Relaxed surfaces of BaCu (Cmcm)

Miller indices refer to the conventional cell with roughly a = 4.5 Å, b = 12.3 Å, c = 4.5 Å. A slab's termination, or an adsorbate's site, needn't be the most stable one. Unless it was free, the lattice is the bulk crystal's, which may come from another functional.

A (010) slab (6 Ba and 6 Cu atoms), relaxed in r2SCAN+rVV10:
12
Lattice="4.4329 0 0 0 4.4402 0 0 0 32.5376" pbc="T T F"
Ba 1.108 0 7.788
Cu 3.325 2.22 9.102
Cu 1.108 2.22 10.15
Ba 3.325 0 11.384
Ba 1.108 2.22 14.498
Cu 3.325 0 15.707
Cu 1.108 0 16.831
Ba 3.325 2.22 18.04
Ba 1.108 0 21.154
Cu 3.325 2.22 22.388
Cu 1.108 2.22 23.436
Ba 3.325 0 24.749
